Relaxed structures from a DFT study of the gas-phase reaction Si(CH3)2(N(CH3)2)2 + Si(NH2)(OSiH3)3 → Si(CH3)2(N(CH3)2)(NHSi(OSiH3)3) + HN(CH3)2; second reactant: a molecular model of an amino group on oxide, surface modeled: silicon oxynitride

They can include metastable forms and fragments. Learned potentials proposed many of the starting structures.

A free molecule (4 C, 22 H, 2 N, 3 O and 5 Si atoms, singlet), relaxed in ωB97X-D3(BJ):
36
pbc="F F F"
C 0.297 -0.143 2.417
H -0.63 0.193 2.916
H 1.077 -0.253 3.196
H 0.099 -1.133 1.982
N 0.685 0.8 1.377
C 0.977 2.115 1.921
H 0.088 2.524 2.434
H 1.247 2.817 1.12
H 1.805 2.094 2.658
Si 1.6 0.183 0.036
C 1.892 1.561 -1.183
H 2.343 1.135 -2.094
H 2.581 2.328 -0.798
H 0.95 2.05 -1.473
C 3.234 -0.568 0.549
H 3.093 -1.381 1.279
H 3.877 0.194 1.018
H 3.781 -0.976 -0.316
N 0.66 -1.098 -0.659
H 1.119 -1.991 -0.766
Si -1.014 -1.041 -0.935
O -1.852 -1.793 0.242
Si -3.362 -1.774 0.876
H -3.265 -1.579 2.345
H -4.038 -3.065 0.596
H -4.157 -0.666 0.283
O -1.38 -1.786 -2.338
Si -0.603 -1.791 -3.785
H -1.545 -2.294 -4.814
H 0.581 -2.688 -3.725
H -0.15 -0.423 -4.145
O -1.476 0.514 -1.02
Si -1.988 1.702 -0.012
H -2.189 1.209 1.373
H -1.041 2.84 -0.032
H -3.297 2.184 -0.525

The products' complex (6 C, 29 H, 3 N, 3 O and 5 Si atoms, singlet), relaxed in ωB97X-D3(BJ):
46
pbc="F F F"
C -2.381 1.002 0.871
H -2.121 0.155 0.22
H -3.021 1.686 0.287
H -2.984 0.62 1.719
N -1.175 1.687 1.314
C -1.478 2.819 2.171
H -0.557 3.337 2.47
H -2.108 3.55 1.632
H -2.024 2.524 3.09
Si 0.23 0.706 1.618
C -0.053 -0.551 2.976
H 0.829 -1.198 3.11
H -0.252 -0.05 3.937
H -0.915 -1.197 2.746
C 1.649 1.823 2.081
H 1.509 2.305 3.061
H 2.569 1.218 2.135
H 1.808 2.606 1.325
N 0.497 -3.187 -0.007
C 0.032 -3.25 -1.389
H -0.215 -4.277 -1.724
H 0.797 -2.834 -2.061
H -0.872 -2.63 -1.494
C -0.452 -3.762 0.938
H -0.034 -3.731 1.955
H -1.375 -3.159 0.935
H -0.731 -4.808 0.701
N 0.548 -0.181 0.174
H 1.395 -3.649 0.075
H 0.595 -1.202 0.246
Si 0.55 0.466 -1.384
O 1.794 -0.142 -2.262
Si 3.291 -0.604 -1.775
H 3.855 0.352 -0.788
H 3.236 -1.956 -1.154
H 4.167 -0.664 -2.971
O 0.704 2.079 -1.303
Si -0.247 3.406 -1.141
H 0.051 4.297 -2.295
H -1.692 3.078 -1.18
H 0.096 4.142 0.097
O -0.803 0.099 -2.228
Si -1.099 -0.168 -3.819
H -0.489 0.898 -4.656
H -0.554 -1.486 -4.237
H -2.57 -0.17 -4.014

The reactants' complex (6 C, 29 H, 3 N, 3 O and 5 Si atoms, singlet), relaxed in ωB97X-D3(BJ):
46
pbc="F F F"
C -0.169 3.069 -0.414
H -0.92 3.885 -0.412
H 0.259 3.002 -1.425
H 0.64 3.363 0.279
N -0.733 1.785 -0.023
C -1.293 1.821 1.321
H -2.102 2.573 1.422
H -1.7 0.839 1.595
H -0.509 2.067 2.059
Si -1.565 0.88 -1.27
C -1.892 -0.837 -0.615
H -0.966 -1.366 -0.347
H -2.549 -0.825 0.268
H -2.398 -1.426 -1.396
C -3.184 1.709 -1.708
H -3.052 2.766 -1.988
H -3.703 1.195 -2.533
H -3.848 1.684 -0.828
N -0.571 0.803 -2.672
C -0.71 1.662 -3.827
H -0.611 1.082 -4.764
H 0.061 2.46 -3.853
H -1.695 2.148 -3.839
C 0.703 0.111 -2.623
H 0.861 -0.487 -3.54
H 1.556 0.814 -2.534
H 0.749 -0.575 -1.766
N 1.831 0.373 0.825
H 2.675 0.589 0.318
H 1.02 0.867 0.451
Si 1.595 -1.185 1.429
O 1.429 -2.349 0.29
Si 1.639 -3.978 0.292
H 0.638 -4.577 -0.625
H 3.005 -4.317 -0.18
H 1.445 -4.524 1.661
O 2.873 -1.635 2.34
Si 3.771 -0.828 3.457
H 2.895 -0.077 4.391
H 4.563 -1.829 4.212
H 4.695 0.12 2.783
O 0.23 -1.163 2.318
Si -0.963 -2.192 2.762
H -1.174 -3.236 1.726
H -2.214 -1.413 2.935
H -0.613 -2.849 4.047
